Relaxed point defects in CsSmP2S6 (P21)

Each is one defect in a periodic cell, named by the atoms that it adds and removes. Nearby atoms may have rearranged, and its site needn't be the most stable one. Unless it was free, the lattice is the bulk crystal's, which may come from another functional.

One Sm vacancy (Cs6P12S36Sm5, charge -3), loosely relaxed in r2SCAN:
59
Lattice="6.6086 7.404 -0.4612 5.5503 0 10.658 13.2171 -7.404 -0.9224" pbc="T T T"
Sm 17.971 -2.052 -1.193
S 14.107 -2.999 -0.867
S 7.442 -2.944 -0.486
S 7.493 4.369 -0.481
Sm 1.841 1.648 -0.103
S 16.322 -0.813 0.752
P 12.124 -5.86 0.925
S 10.711 -4.455 0.944
P 11.843 1.649 0.99
S 10.378 3.103 1.028
S 9.454 -0.785 1.15
P 5.547 1.548 1.326
S 19.413 -1.592 1.401
S 3.037 -0.617 1.444
S 4.064 2.963 1.388
S 13.952 -5.302 1.591
P 17.985 -0.205 1.694
S 13.531 2.275 1.749
S 12.582 -1.439 1.782
S 7.31 2.16 2.009
P 11.115 -0.123 2.15
S 6 -1.598 2.338
P 4.684 -0.115 2.546
S 17.744 0.398 3.58
Cs 17.622 -3.315 4.027
S 10.867 0.322 4.079
Cs 11.118 -3.425 4.392
S 4.359 0.512 4.399
Cs 21.054 0.279 4.474
Cs 11.068 3.883 4.47
Cs 14.383 0.391 4.626
S 14.424 4.229 5.243
S 14.438 -2.982 5.251
Cs 7.675 0.317 5.288
S 7.814 4.096 5.773
S 19.312 2.254 6.648
P 14.106 -3.76 7.082
P 14.137 3.625 7.11
S 18.212 -1.464 7.266
S 12.84 2.125 7.364
S 11.491 -1.421 7.645
P 7.497 3.563 7.664
S 11.506 5.875 7.672
S 21.46 -0.78 7.93
S 6.144 2.109 7.917
P 19.967 -2.115 7.953
S 15.784 -4.225 8.109
S 15.821 3.144 8.157
P 13.239 -2.129 8.346
S 14.773 -0.727 8.315
P 13.274 5.261 8.358
S 9.174 3.02 8.721
S 8.147 -0.723 8.811
S 17.941 -6.733 9.726
S 17.327 0.853 9.769
Sm 16.826 -2.1 9.858
Sm 14.252 1.552 9.996
S 11.349 0.707 10.138
Sm 10.366 -2.054 10.289

One Sm vacancy (Cs6P12S36Sm5, charge -2, atomic moments summing to 0.6 μB), loosely relaxed in r2SCAN:
59
Lattice="6.6086 7.404 -0.4612 5.5503 0 10.658 13.2171 -7.404 -0.9224" pbc="T T T"
Sm 17.962 -2.067 -1.207
S 14.11 -3.005 -0.86
Sm 11.342 -2.018 -0.723
S 7.45 -2.943 -0.465
S 7.491 4.373 -0.475
Sm 1.856 1.64 -0.11
S 16.306 -0.805 0.737
S 10.662 -4.468 0.807
P 12.112 -5.865 0.878
P 11.863 1.666 1.004
S 10.387 3.107 1.037
S 9.466 -0.757 1.167
P 5.547 1.547 1.321
S 19.407 -1.568 1.386
S 4.058 2.959 1.374
S 3.025 -0.607 1.455
S 13.904 -5.263 1.582
P 17.969 -0.194 1.672
S 13.558 2.282 1.747
S 12.59 -1.437 1.814
S 7.305 2.17 2.008
P 11.126 -0.101 2.172
S 5.995 -1.596 2.329
P 4.683 -0.11 2.547
S 17.737 0.43 3.553
Cs 17.666 -3.323 3.932
S 10.884 0.342 4.096
Cs 11.055 -3.424 4.35
Cs 21.059 0.23 4.413
S 4.371 0.516 4.401
Cs 11.062 3.905 4.478
Cs 14.381 0.388 4.629
S 14.422 4.224 5.246
S 14.475 -3.095 5.292
Cs 7.681 0.317 5.285
S 7.798 4.097 5.775
S 19.383 2.18 6.783
P 14.072 -3.754 7.136
P 14.135 3.623 7.114
S 18.162 -1.518 7.279
S 12.845 2.118 7.372
S 11.509 -1.446 7.63
P 7.486 3.553 7.659
S 11.503 5.871 7.675
S 21.421 -0.779 7.917
S 6.133 2.101 7.921
P 19.95 -2.135 7.956
S 15.844 -4.181 8.07
S 15.822 3.149 8.166
S 14.787 -0.736 8.325
P 13.239 -2.102 8.389
P 13.273 5.261 8.361
S 9.165 3.019 8.715
S 8.149 -0.723 8.811
S 17.953 -6.758 9.703
S 17.35 0.866 9.781
Sm 14.239 1.577 10.009
S 11.346 0.702 10.135
Sm 10.335 -2.052 10.31

One P vacancy (Cs6P11S36Sm6, charge +1), relaxed in r2SCAN:
59
Lattice="6.6086 7.404 -0.4612 5.5503 0 10.658 13.2171 -7.404 -0.9224" pbc="T T T"
S 14.126 -2.952 -0.906
Sm 11.397 -2.062 -0.771
S 7.567 4.456 -0.423
Sm 4.448 -2.142 -0.04
S 16.193 -0.604 0.526
P 12.065 -5.818 0.851
S 10.556 -4.419 0.87
P 12.04 1.567 0.889
S 9.616 -0.675 1.037
S 10.475 2.895 1.028
S 19.204 -1.563 1.321
P 5.466 1.513 1.302
S 4.013 2.955 1.31
S 13.813 -5.155 1.538
S 13.8 2.303 1.483
S 2.886 -0.544 1.636
P 17.864 -0.106 1.605
S 12.669 -1.556 1.813
S 7.236 2.148 1.962
P 11.283 -0.147 2.113
S 5.897 -1.609 2.377
P 4.623 -0.08 2.631
S 17.596 0.462 3.478
Cs 17.56 -3.322 3.972
S 11.002 0.429 3.982
Cs 10.985 -3.414 4.322
Cs 20.974 0.31 4.282
S 4.41 0.57 4.478
Cs 10.995 3.994 4.583
Cs 14.4 0.432 4.735
S 14.33 -3.099 5.314
Cs 7.761 0.339 5.254
S 14.427 4.181 5.299
S 7.732 4.183 5.721
S 19.297 2.198 6.932
P 14.063 -3.807 7.12
S 18.095 -1.484 7.243
P 14.132 3.608 7.164
S 12.778 2.157 7.454
P 7.47 3.605 7.59
S 11.556 5.927 7.701
P 19.877 -2.109 7.891
S 21.36 -0.69 7.852
S 6.132 2.148 7.888
S 15.686 -4.274 8.237
S 13.14 -2.044 8.302
S 15.804 3.109 8.253
S 14.731 -0.771 8.367
P 13.319 5.296 8.376
S 9.145 3.105 8.666
S 8.228 -0.719 8.824
Sm 23.51 -2.043 9.386
Sm 20.572 1.652 9.565
S 17.852 -6.652 9.653
S 17.794 0.752 9.677
Sm 13.987 1.612 10.047
S 12.823 -2.931 10.121
S 11.241 0.583 10.137
Sm 7.39 1.673 10.486

One P vacancy (Cs6P11S36Sm6, charge +3), loosely relaxed in r2SCAN:
59
Lattice="6.6086 7.404 -0.4612 5.5503 0 10.658 13.2171 -7.404 -0.9224" pbc="T T T"
Sm 15.071 1.47 -1.013
S 14.158 -2.924 -0.893
Sm 11.478 -2.045 -0.712
S 7.647 4.51 -0.435
Sm 4.124 -2.176 -0.018
S 16.196 -0.649 0.574
P 12.033 -5.801 0.85
S 10.502 -4.412 0.857
P 12.035 1.582 0.884
S 9.617 -0.658 1.034
S 10.433 2.868 1.059
S 19.229 -1.545 1.287
P 5.451 1.597 1.318
S 13.79 2.347 1.449
S 3.978 2.996 1.351
S 13.767 -5.101 1.527
P 17.884 -0.1 1.624
S 2.845 -0.476 1.729
S 12.693 -1.548 1.8
S 7.229 2.188 1.973
S 5.958 -1.588 2.102
P 11.304 -0.141 2.107
P 4.671 -0.063 2.563
S 17.649 0.455 3.499
Cs 17.672 -3.385 3.958
Cs 21.075 0.144 4.037
S 11.042 0.414 3.975
Cs 10.982 -3.402 4.307
S 4.627 0.36 4.481
Cs 11.042 3.977 4.525
Cs 14.437 0.449 4.698
S 14.386 -3.233 5.328
Cs 7.911 0.374 5.323
S 14.429 4.156 5.274
S 7.799 4.138 5.735
S 19.323 -5.24 6.974
P 14.23 -4.238 6.96
S 19.273 2.121 6.966
P 14.121 3.604 7.138
S 18.073 -1.501 7.261
S 12.757 2.163 7.466
P 7.475 3.592 7.598
S 11.515 5.897 7.698
S 21.364 -0.693 7.82
P 19.877 -2.111 7.888
S 15.789 3.101 8.239
S 15.7 -4.417 8.264
P 13.305 5.315 8.326
S 14.74 -0.813 8.426
S 12.863 -1.413 8.739
S 9.126 3.096 8.72
S 8.185 -0.673 8.773
Sm 23.51 -2.03 9.386
S 17.81 -6.635 9.651
S 17.797 0.77 9.669
Sm 13.96 1.662 10.049
S 12.631 -2.769 10.141
S 11.154 0.698 10.131
Sm 7.337 1.702 10.487

One P vacancy (Cs6P11S36Sm6, charge -1), loosely relaxed in r2SCAN:
59
Lattice="6.6086 7.404 -0.4612 5.5503 0 10.658 13.2171 -7.404 -0.9224" pbc="T T T"
S 14.111 -2.957 -0.936
S 7.61 4.504 -0.41
Sm 4.791 5.353 -0.328
Sm 4.418 -2.169 -0.066
S 16.22 -0.605 0.525
P 12.076 -5.792 0.835
S 10.581 -4.401 0.823
P 12.139 1.588 0.961
S 10.521 2.872 1.038
S 9.657 -0.653 1.209
P 5.522 1.507 1.276
S 4.059 2.961 1.299
S 19.213 -1.54 1.381
S 13.829 -5.134 1.526
S 2.891 -0.504 1.649
P 17.866 -0.073 1.61
S 13.874 2.355 1.584
S 12.727 -1.572 1.826
S 7.271 2.136 1.957
P 11.389 -0.145 2.183
S 5.891 -1.614 2.378
P 4.646 -0.059 2.614
S 17.573 0.53 3.47
Cs 17.461 -3.272 4.082
S 11.168 0.427 4.076
Cs 10.804 -3.349 4.223
Cs 20.987 0.32 4.23
S 4.451 0.609 4.466
Cs 11.022 3.956 4.565
Cs 14.51 0.266 5.114
Cs 7.827 0.366 5.18
S 14.056 -3.283 5.259
S 14.377 4.25 5.308
S 7.75 4.181 5.693
S 19.346 1.808 6.904
P 13.735 -3.877 7.126
S 18.186 -1.43 7.213
P 14.123 3.655 7.179
S 12.748 2.23 7.462
P 7.504 3.612 7.575
S 11.554 5.943 7.715
P 19.935 -2.105 7.886
S 21.462 -0.738 7.874
S 6.16 2.155 7.856
S 12.49 -2.417 8.021
S 15.464 -4.13 8.225
S 15.824 3.169 8.203
P 13.329 5.339 8.398
S 15.051 -0.48 8.462
S 9.184 3.092 8.636
S 8.225 -0.665 8.811
Sm 20.565 1.694 9.55
S 17.886 -6.655 9.652
Sm 16.78 -1.914 9.786
S 17.912 0.786 9.771
Sm 14.164 1.445 9.931
S 12.57 -3.076 9.977
S 11.28 0.557 10.135
Sm 7.409 1.716 10.484

One P vacancy (Cs6P11S36Sm6, charge -3), relaxed in r2SCAN:
59
Lattice="6.6086 7.404 -0.4612 5.5503 0 10.658 13.2171 -7.404 -0.9224" pbc="T T T"
Sm 15.06 1.829 -1.021
S 14.038 -3.04 -0.893
S 12.52 0.646 -0.725
S 7.495 4.532 -0.486
S 7.808 -3.087 0.039
S 16.226 -0.662 0.525
P 12.138 -5.924 0.879
S 10.69 -4.509 0.922
S 10.849 3.02 0.894
P 12.253 1.51 1.095
S 3.192 -0.703 1.244
S 9.507 -0.442 1.226
P 5.582 1.565 1.248
S 4.023 2.918 1.227
S 19.193 -1.688 1.39
S 13.947 -5.387 1.545
P 17.876 -0.201 1.624
S 12.444 -1.653 1.949
S 13.953 1.965 1.988
S 7.254 2.31 2.002
P 11.232 -0.1 2.249
S 6.139 -1.482 2.369
P 4.702 -0.102 2.459
S 17.555 0.392 3.492
Cs 17.413 -3.341 4.117
S 10.983 0.477 4.142
S 4.232 0.558 4.279
Cs 10.76 -3.46 4.407
Cs 10.986 4.031 4.404
Cs 20.9 0.38 4.514
Cs 14.311 0.023 5.099
S 14.068 -3.497 5.178
Cs 7.651 0.439 5.166
S 14.302 4.384 5.249
S 7.675 4.225 5.716
S 19.268 -5.238 6.908
P 13.534 -3.654 7.128
S 19.175 2.02 7.096
P 14.121 3.745 7.116
S 18.095 -1.449 7.291
S 12.806 2.269 7.376
S 12.252 -2.096 7.517
P 7.407 3.618 7.589
S 11.467 5.933 7.648
S 21.368 -0.776 7.905
P 19.836 -2.138 7.956
S 15.381 -3.981 8.132
S 15.844 3.286 8.111
P 13.281 5.394 8.339
S 15.026 -0.324 8.431
S 9.109 3.05 8.59
S 8.133 -0.604 8.695
S 17.878 -6.739 9.663
Sm 16.462 -1.937 9.879
Sm 14.282 1.667 9.929
S 11.497 0.7 10.077
Sm 10.978 -2.216 10.237
Sm 10.287 5.303 10.28
Sm 7.397 1.612 10.443

One P vacancy (Cs6P11S36Sm6, charge -5), loosely relaxed in r2SCAN:
59
Lattice="6.6086 7.404 -0.4612 5.5503 0 10.658 13.2171 -7.404 -0.9224" pbc="T T T"
Sm 17.907 -2.118 -1.19
S 13.984 -3.067 -0.872
S 12.571 0.54 -0.836
S 7.404 4.418 -0.469
S 7.877 -2.908 -0.39
Sm 1.819 1.602 -0.083
S 16.207 -0.697 0.64
S 10.779 2.952 0.695
P 12.206 1.495 0.914
P 12.075 -5.917 0.968
S 10.615 -4.527 1.043
S 9.461 -0.45 1.137
S 3.167 -0.665 1.329
S 19.231 -1.648 1.448
P 5.561 1.624 1.38
S 3.965 2.951 1.43
S 13.878 -5.342 1.628
P 17.856 -0.209 1.719
S 13.876 2.093 1.805
S 12.364 -1.692 1.935
P 11.204 -0.088 2.128
S 6.195 -1.494 2.242
S 7.23 2.327 2.181
P 4.759 -0.147 2.49
S 17.534 0.36 3.592
Cs 17.717 -3.499 4.044
S 10.977 0.574 3.991
Cs 11.016 4.038 4.168
S 4.358 0.366 4.384
Cs 20.929 0.287 4.588
S 14.548 -3.762 5.017
Cs 11.02 -3.365 4.953
Cs 14.083 -0.291 5.121
S 14.234 4.421 5.211
Cs 7.881 0.389 5.348
S 7.879 4.146 5.821
S 19.38 2.233 7.016
P 14.129 -3.587 7.071
P 14.031 3.751 7.071
S 18.145 -1.524 7.199
S 12.748 2.237 7.274
S 11.208 -1.009 7.49
P 7.488 3.563 7.684
S 11.334 5.881 7.714
S 6.115 2.125 7.867
P 19.84 -2.181 7.977
S 21.355 -0.807 7.987
S 15.851 -4.405 8.124
S 15.749 3.305 8.066
S 15.102 -0.284 8.293
P 13.158 5.346 8.379
S 7.978 -0.637 8.82
S 9.14 2.997 8.758
Sm 20.57 1.944 9.553
S 17.861 -6.765 9.768
Sm 16.285 -2.072 9.777
Sm 10.868 -1.943 9.834
Sm 14.204 1.602 9.825
S 11.384 0.901 10.137

One P vacancy (Cs6P11S36Sm6, charge -2, atomic moments summing to 0.6 μB), loosely relaxed in r2SCAN:
59
Lattice="6.6086 7.404 -0.4612 5.5503 0 10.658 13.2171 -7.404 -0.9224" pbc="T T T"
S 14.069 -3.003 -0.925
S 12.452 0.72 -0.813
S 7.524 4.492 -0.463
S 7.391 -3.213 -0.151
S 16.224 -0.65 0.53
P 12.103 -5.852 0.87
S 10.647 -4.436 0.914
S 10.677 2.974 0.932
P 12.182 1.568 1.009
S 9.599 -0.57 1.222
P 5.538 1.547 1.254
S 4.021 2.942 1.257
S 19.212 -1.61 1.378
S 3.049 -0.643 1.381
S 13.903 -5.281 1.529
P 17.872 -0.143 1.623
S 13.923 2.186 1.77
S 12.617 -1.593 1.912
S 7.251 2.232 1.977
P 11.321 -0.115 2.221
S 6.034 -1.545 2.333
P 4.665 -0.098 2.497
S 17.549 0.447 3.486
Cs 17.432 -3.32 4.084
S 11.077 0.489 4.103
S 4.307 0.545 4.34
Cs 10.855 -3.388 4.41
Cs 20.925 0.399 4.422
Cs 10.999 4.03 4.451
Cs 14.403 0.124 5.148
Cs 7.732 0.385 5.146
S 14.115 -3.38 5.27
S 14.333 4.298 5.26
S 7.709 4.2 5.694
S 19.26 1.949 7.032
P 14.109 3.675 7.128
P 13.588 -3.69 7.194
S 18.146 -1.438 7.241
S 12.753 2.237 7.402
P 7.456 3.603 7.569
S 12.289 -2.186 7.743
S 11.54 5.96 7.673
S 6.114 2.139 7.833
P 19.887 -2.132 7.907
S 21.42 -0.77 7.875
S 15.819 3.184 8.133
S 15.38 -3.983 8.268
P 13.32 5.346 8.362
S 15.037 -0.423 8.504
S 9.147 3.065 8.604
S 8.216 -0.672 8.745
Sm 20.628 1.717 9.598
S 17.853 -6.679 9.658
Sm 16.697 -1.905 9.837
Sm 14.208 1.551 9.932
S 11.384 0.669 10.08
Sm 10.497 -2.154 10.301
Sm 10.321 5.329 10.294
Sm 7.398 1.642 10.448

One P vacancy (Cs6P11S36Sm6, charge -4, atomic moments summing to 0.6 μB), loosely relaxed in r2SCAN:
59
Lattice="6.6086 7.404 -0.4612 5.5503 0 10.658 13.2171 -7.404 -0.9224" pbc="T T T"
Sm 15.125 1.846 -1.008
S 14.072 -3.101 -0.857
S 12.631 0.463 -0.727
S 7.971 -2.982 -0.067
S 16.26 -0.712 0.612
S 10.892 2.974 0.688
P 12.174 -5.988 0.967
P 12.276 1.458 0.993
S 10.731 -4.59 1.114
S 3.214 -0.738 1.169
S 9.456 -0.35 1.195
P 5.58 1.562 1.22
S 4.002 2.892 1.232
S 19.228 -1.794 1.408
S 14.007 -5.47 1.591
P 17.938 -0.292 1.684
S 13.946 2.022 1.898
S 12.311 -1.688 2.032
S 7.241 2.322 1.977
P 11.184 -0.057 2.219
S 6.173 -1.497 2.312
P 4.719 -0.14 2.395
S 17.65 0.268 3.572
S 10.954 0.623 4.08
Cs 17.405 -3.387 4.197
S 4.209 0.494 4.221
Cs 10.879 4.116 4.236
Cs 10.813 -3.571 4.67
Cs 20.956 0.591 4.779
Cs 14.258 0.086 5.014
Cs 7.659 0.452 5.124
S 14.183 4.401 5.148
S 14.118 -3.339 5.329
S 7.678 4.301 5.755
P 14.028 3.753 7.02
P 13.621 -3.376 7.338
S 18.112 -1.497 7.307
S 12.724 2.268 7.291
S 19.144 2.299 7.29
S 11.952 -1.835 7.519
P 7.429 3.622 7.609
S 11.391 5.952 7.639
S 6.073 2.163 7.814
P 19.834 -2.172 8.001
S 21.353 -0.785 7.984
S 15.767 3.294 7.97
S 15.701 -4.269 8.229
S 15.084 -0.325 8.334
P 13.218 5.395 8.28
S 8.073 -0.612 8.64
S 9.13 3.028 8.59
S 17.896 -6.779 9.736
Sm 14.268 1.651 9.809
Sm 16.284 -2.072 9.889
S 11.48 0.725 10.034
Sm 11.037 -2.202 10.078
S 13.017 4.508 10.107
Sm 10.273 5.281 10.31
Sm 7.395 1.581 10.443

One S vacancy (Cs6P12S35Sm6, charge +2), loosely relaxed in r2SCAN:
59
Lattice="6.6086 7.404 -0.4612 5.5503 0 10.658 13.2171 -7.404 -0.9224" pbc="T T T"
Sm 17.933 -2.032 -1.225
Sm 15.178 1.602 -0.976
S 14.328 -2.875 -0.897
Sm 11.665 -2.094 -0.793
S 7.363 -3.075 -0.467
Sm 8.365 1.815 -0.392
S 7.482 4.51 -0.333
Sm 4.605 -2.033 -0.159
S 16.215 -0.573 0.586
S 9.678 -0.652 0.692
P 12.107 -5.789 0.865
S 10.626 -4.354 0.855
P 12.143 1.573 0.856
S 10.652 2.965 1.009
S 19.211 -1.513 1.375
P 5.46 1.579 1.427
S 3.983 2.992 1.412
S 13.861 -5.127 1.533
S 2.955 -0.575 1.623
S 13.899 2.168 1.589
P 17.887 -0.043 1.658
S 12.672 -1.566 1.775
P 11.262 -0.151 1.955
S 7.207 2.233 2.156
S 5.996 -1.564 2.348
P 4.664 -0.101 2.667
S 17.583 0.558 3.513
S 10.808 0.368 3.795
Cs 17.726 -3.408 3.976
Cs 20.98 0.19 4.133
Cs 10.929 -3.316 4.285
S 4.417 0.466 4.537
Cs 11.078 3.942 4.537
Cs 14.28 0.414 4.696
S 14.443 -3.119 5.171
Cs 7.737 0.255 5.367
S 14.452 4.071 5.416
S 7.857 4.128 5.746
P 14.26 -3.671 7.02
S 19.218 2.412 6.962
S 18.172 -1.512 7.222
P 14.143 3.532 7.284
S 11.269 -1.671 7.641
S 12.867 2.005 7.598
P 7.568 3.591 7.618
S 11.514 5.864 7.714
S 21.409 -0.603 7.79
P 19.985 -2.077 7.866
S 6.172 2.198 7.949
S 15.787 -4.279 8.17
P 12.606 -2.961 8.221
S 15.772 3.075 8.447
P 13.268 5.26 8.426
S 9.218 3.074 8.712
S 8.143 -0.726 8.858
S 17.985 0.758 9.644
S 17.867 -6.636 9.673
S 11.26 0.713 10.238
Sm 7.445 1.651 10.519

One S vacancy (Cs6P12S35Sm6, charge -2), relaxed in r2SCAN:
59
Lattice="6.6086 7.404 -0.4612 5.5503 0 10.658 13.2171 -7.404 -0.9224" pbc="T T T"
Sm 17.804 -2.09 -1.182
S 7.509 -2.988 -0.493
Sm 8.413 1.547 -0.517
S 7.444 4.354 -0.312
Sm 4.787 -2.052 -0.204
S 5.651 0.791 -0.217
Sm 2.096 1.633 -0.056
S 16.423 -3.776 0.289
S 16.15 -0.426 0.572
S 10.64 -4.347 0.714
P 12.096 -5.799 0.789
S 9.815 -0.768 0.813
P 12.186 1.542 0.788
S 10.655 2.883 0.909
S 13.828 -5.06 1.431
S 19.134 -1.487 1.438
S 13.932 2.199 1.481
S 12.837 -1.638 1.597
P 17.832 0.023 1.627
S 3.118 -0.637 1.684
P 5.696 1.611 1.758
P 11.446 -0.233 1.92
S 7.715 1.635 2.205
S 6.072 -1.819 2.392
P 4.866 -0.237 2.731
S 17.583 0.683 3.481
Cs 17.435 -3.579 3.696
S 11.102 0.296 3.805
Cs 10.908 -3.264 4.292
Cs 20.939 0.229 4.268
Cs 10.852 3.898 4.564
S 4.527 0.18 4.662
Cs 14.432 0.425 4.815
S 14.283 -3.096 5.179
S 14.329 4.171 5.391
Cs 7.862 0.411 5.615
S 7.494 4.128 5.814
P 20.597 -3.708 6.84
S 19.338 2.177 6.825
P 14.043 -3.75 7.031
S 18.124 -1.447 7.032
S 19.251 -5.123 7.347
P 14.069 3.542 7.257
S 12.71 2.089 7.493
S 11.462 -1.45 7.74
S 11.553 5.869 7.735
S 21.362 -0.664 7.868
S 15.749 -4.267 8.043
P 19.779 -2.032 8.091
P 13.252 -2.106 8.331
S 14.761 -0.719 8.293
S 15.738 3.02 8.31
S 9.173 3.101 8.538
P 13.253 5.203 8.501
S 8.188 -0.833 8.944
Sm 20.714 1.672 9.46
Sm 17.092 -2.041 9.586
S 17.974 0.763 9.563
S 17.911 -6.764 9.688

One S vacancy (Cs6P12S35Sm6, charge -4), relaxed in r2SCAN:
59
Lattice="6.6086 7.404 -0.4612 5.5503 0 10.658 13.2171 -7.404 -0.9224" pbc="T T T"
Sm 17.693 -2.118 -1.205
Sm 15.057 1.587 -1.036
S 7.439 -3.015 -0.461
Sm 8.466 1.612 -0.537
S 5.845 0.631 -0.394
S 7.427 4.385 -0.433
Sm 4.735 -1.991 -0.245
S 16.339 -3.72 0.295
P 12.004 -5.727 0.812
S 16.168 -0.427 0.813
S 10.46 -4.367 0.924
P 12.084 1.599 0.893
S 10.594 2.979 0.998
S 9.695 -0.682 1.055
S 13.738 -4.9 1.301
S 19.242 -1.45 1.345
S 3.116 -0.518 1.532
P 5.629 1.632 1.474
S 13.846 2.223 1.595
P 17.937 0.022 1.682
S 12.769 -1.554 1.751
P 11.376 -0.156 2.08
S 7.578 1.921 2.083
S 6.074 -1.716 2.32
P 4.827 -0.145 2.592
S 17.857 0.639 3.581
Cs 17.725 -3.564 3.761
S 11.148 0.374 3.983
Cs 11.145 -3.317 4.377
S 4.481 0.312 4.512
Cs 11.204 3.949 4.488
Cs 21.031 -0.303 4.726
Cs 14.584 0.332 4.788
S 8.01 3.64 5.214
S 14.463 -3.183 5.299
S 14.568 4.145 5.346
Cs 7.865 0.262 5.381
S 19.322 2.129 6.857
P 14.078 -3.826 7.138
P 14.165 3.596 7.216
P 7.514 3.807 7.234
S 17.961 -1.78 7.322
S 12.83 2.12 7.398
S 6.173 2.218 7.613
S 11.562 5.912 7.614
S 11.47 -1.523 7.665
S 15.692 -4.401 8.238
S 21.001 -0.854 8.313
S 15.804 3.09 8.325
P 13.23 -2.151 8.365
S 14.717 -0.748 8.362
S 9.204 3.158 8.432
P 13.266 5.284 8.405
P 19.476 -2.321 8.644
S 8.138 -0.715 8.905
Sm 20.475 -5.236 9.28
S 17.705 -6.61 9.645
S 17.829 0.804 9.687
Sm 16.936 -2.067 9.827

One S vacancy (Cs6P12S35Sm6, charge +1, atomic moments summing to 0.6 μB), loosely relaxed in r2SCAN:
59
Lattice="6.6086 7.404 -0.4612 5.5503 0 10.658 13.2171 -7.404 -0.9224" pbc="T T T"
Sm 17.943 -2.087 -1.17
S 14.288 -2.927 -0.858
S 5.731 0.794 -0.394
Sm 8.411 1.848 -0.422
S 7.51 4.522 -0.329
Sm 4.653 -1.948 -0.216
Sm 1.866 1.638 -0.087
S 16.206 -0.584 0.587
S 9.641 -0.625 0.688
S 10.626 -4.376 0.848
P 12.14 1.59 0.813
P 12.092 -5.812 0.888
S 10.667 3.009 0.965
S 19.197 -1.543 1.422
P 5.483 1.623 1.464
S 13.905 2.158 1.536
S 3.97 2.998 1.484
S 13.848 -5.159 1.569
S 2.997 -0.569 1.645
P 17.864 -0.069 1.677
S 12.624 -1.55 1.783
P 11.237 -0.112 1.935
S 7.24 2.278 2.163
S 6.054 -1.537 2.312
P 4.718 -0.091 2.671
S 17.573 0.534 3.533
S 10.797 0.428 3.775
Cs 17.658 -3.403 4.085
Cs 21.019 0.134 4.1
Cs 10.943 -3.338 4.352
Cs 11.056 3.991 4.474
S 4.48 0.446 4.553
Cs 14.256 0.367 4.685
S 14.354 -3.153 5.22
Cs 7.789 0.282 5.396
S 14.407 4.119 5.379
S 7.855 4.069 5.781
S 19.65 1.818 6.774
P 14.059 -3.846 7.034
S 19.358 -5.239 7.06
S 18.246 -1.504 7.236
P 14.151 3.582 7.258
S 12.9 2.037 7.581
S 11.472 -1.139 7.712
P 7.558 3.536 7.656
S 11.484 5.836 7.737
S 21.523 -0.753 7.85
P 20.025 -2.129 7.91
P 12.357 -2.877 8.078
S 15.674 -4.012 8.28
S 15.806 3.164 8.382
P 13.26 5.279 8.427
S 9.206 2.998 8.747
S 8.113 -0.691 8.861
Sm 20.716 1.624 9.523
S 17.944 0.757 9.608
S 17.865 -6.681 9.704
Sm 17.186 -2.055 9.843
S 12.729 -3.192 10.053

One S vacancy (Cs6P12S35Sm6, charge -1, atomic moments summing to 0.5 μB), loosely relaxed in r2SCAN:
59
Lattice="6.6086 7.404 -0.4612 5.5503 0 10.658 13.2171 -7.404 -0.9224" pbc="T T T"
Sm 17.89 -2.099 -1.194
S 7.482 -2.988 -0.472
S 7.485 4.396 -0.399
Sm 4.75 -2.094 -0.309
Sm 1.94 1.566 -0.119
S 16.224 -0.576 0.625
P 12.114 -5.815 0.82
S 10.63 -4.405 0.789
P 12.115 1.581 0.821
S 9.681 -0.674 0.901
S 10.597 2.96 0.921
S 13.874 -5.072 1.427
S 19.228 -1.546 1.435
P 5.51 1.527 1.389
S 3.994 2.947 1.415
S 3.024 -0.675 1.547
S 13.877 2.205 1.513
S 12.722 -1.578 1.656
P 17.912 -0.057 1.661
P 11.341 -0.159 1.98
S 7.301 2.136 2.039
S 6.046 -1.64 2.313
P 4.712 -0.179 2.607
S 17.649 0.59 3.514
S 11.032 0.372 3.868
Cs 17.599 -3.409 4.052
Cs 10.968 -3.306 4.344
Cs 20.988 0.245 4.419
S 4.431 0.395 4.482
Cs 10.929 3.982 4.514
Cs 14.42 0.357 4.775
S 14.328 -3.187 5.231
S 14.354 4.218 5.304
Cs 7.797 0.461 5.441
S 7.7 4.168 5.897
P 20.627 -3.693 6.907
S 19.346 2.14 6.904
P 14.068 -3.8 7.096
S 19.304 -5.195 7.204
S 18.123 -1.538 7.153
P 14.078 3.595 7.163
S 12.738 2.129 7.418
S 11.478 -1.499 7.686
S 11.498 5.886 7.727
S 21.351 -0.727 8.015
S 15.751 -4.309 8.145
S 15.753 3.066 8.218
P 13.257 -2.129 8.343
P 19.762 -2.1 8.283
S 14.753 -0.725 8.303
P 13.253 5.25 8.413
S 8.167 -0.762 8.839
S 9.144 3.086 8.766
Sm 20.662 1.617 9.519
S 17.878 0.808 9.601
S 17.905 -6.76 9.689
Sm 17.038 -2.016 9.671
Sm 14.017 1.622 10.04
S 11.271 0.684 10.183
